Relaxed structures: Mg3Zr2Ga3

One point defect at a time was put into Mg3Zr2Ga3: Mg vacancy (site 2 of 3); Zr vacancy. The perfect cell has 32 atoms. Its lattice was held, and the atoms relaxed.

Mg3Zr2Ga3 (Pmmm), relaxed in r2SCAN:
{"group": "Pmmm", "cell": {"a": 4.038, "b": 4.242, "c": 8.693}, "sites": [["Ga", "1d", 0.5, 0, 0.5], ["Ga", "2t", 0.5, 0.5, 0.2467], ["Mg", "1b", 0.5, 0, 0], ["Mg", "1e", 0, 0.5, 0], ["Mg", "1g", 0, 0.5, 0.5], ["Zr", "2q", 0, 0, 0.2642]]}

Mg3Zr2Ga3 (Pmmm), relaxed in PBEsol:
{"group": "Pmmm", "cell": {"a": 4.007, "b": 4.215, "c": 8.647}, "sites": [["Ga", "1h", 0.5, 0.5, 0.5], ["Ga", "2s", 0.5, 0, 0.2481], ["Mg", "1a", 0, 0, 0], ["Mg", "1c", 0, 0, 0.5], ["Mg", "1f", 0.5, 0.5, 0], ["Zr", "2r", 0, 0.5, 0.2642]]}

A neutral Mg vacancy (site 2 of 3) in Mg3Zr2Ga3 (Pmmm), 32-atom cell, relaxed in r2SCAN:
{"group": "Fmmm", "cell": {"a": 8.484, "b": 16.152, "c": 17.385}, "sites": [["Ga", "16m", 0, 0.1241, 0.3732], ["Ga", "16m", 0, 0.1249, 0.1245], ["Ga", "16o", 0.2389, 0.1242, 0], ["Mg", "4b", 0, 0, 0.5], ["Mg", "8c", 0, 0.25, 0.25], ["Mg", "8h", 0, 0.2445, 0.5], ["Mg", "8i", 0, 0, 0.2499], ["Mg", "16k", 0.25, 0.1242, 0.25], ["Zr", "16j", 0.25, 0.25, 0.1176], ["Zr", "16n", 0.2441, 0, 0.1143]]}

A neutral Mg vacancy (site 2 of 3) in Mg3Zr2Ga3 (Pmmm), 32-atom cell, relaxed in PBEsol:
{"group": "Fmmm", "cell": {"a": 8.43, "b": 16.028, "c": 17.294}, "sites": [["Ga", "16m", 0, 0.124, 0.1261], ["Ga", "16m", 0, 0.1245, 0.3767], ["Ga", "16o", 0.2379, 0.1239, 0.5], ["Mg", "4a", 0, 0, 0], ["Mg", "8c", 0, 0.25, 0.25], ["Mg", "8h", 0, 0.2439, 0], ["Mg", "8i", 0, 0, 0.2502], ["Mg", "16k", 0.25, 0.1242, 0.25], ["Zr", "16j", 0.25, 0.25, 0.1175], ["Zr", "16n", 0.2444, 0, 0.3855]]}

A neutral Zr vacancy in Mg3Zr2Ga3 (Pmmm), 32-atom cell, relaxed in r2SCAN:
{"group": "Fmm2", "cell": {"a": 8.484, "b": 16.152, "c": 17.385}, "sites": [["Ga", "8c", 0, 0.1256, 0.9969], ["Ga", "8c", 0, 0.1271, 0.504], ["Ga", "16e", 0.248, 0.1274, 0.8739], ["Ga", "16e", 0.2491, 0.124, 0.6267], ["Mg", "8b", 0.25, 0.25, 0.0012], ["Mg", "8b", 0.25, 0.25, 0.2503], ["Mg", "8c", 0, 0.1195, 0.2539], ["Mg", "8c", 0, 0.1255, 0.7508], ["Mg", "8d", 0.2211, 0, 0.4871], ["Mg", "8d", 0.2491, 0, 0.2537], ["Zr", "4a", 0, 0, 0.111], ["Zr", "4a", 0, 0, 0.6202], ["Zr", "4a", 0, 0, 0.8836], ["Zr", "8c", 0, 0.2453, 0.3829], ["Zr", "8c", 0, 0.2462, 0.1195]]}

A neutral Zr vacancy in Mg3Zr2Ga3 (Pmmm), 32-atom cell, relaxed in PBEsol:
{"group": "Fmm2", "cell": {"a": 8.43, "b": 16.028, "c": 17.294}, "sites": [["Ga", "8c", 0, 0.1252, 0.5027], ["Ga", "8c", 0, 0.1267, 0.9972], ["Ga", "16e", 0.2488, 0.1271, 0.6254], ["Ga", "16e", 0.2492, 0.1239, 0.8741], ["Mg", "8b", 0.25, 0.25, 0.2498], ["Mg", "8b", 0.25, 0.25, 0.4989], ["Mg", "8c", 0, 0.1195, 0.2457], ["Mg", "8c", 0, 0.1255, 0.7494], ["Mg", "8d", 0.2247, 0, 0.0114], ["Mg", "8d", 0.2494, 0, 0.2467], ["Zr", "4a", 0, 0, 0.3879], ["Zr", "4a", 0, 0, 0.6168], ["Zr", "4a", 0, 0, 0.8801], ["Zr", "8c", 0, 0.2461, 0.1172], ["Zr", "8c", 0, 0.2465, 0.3806]]}
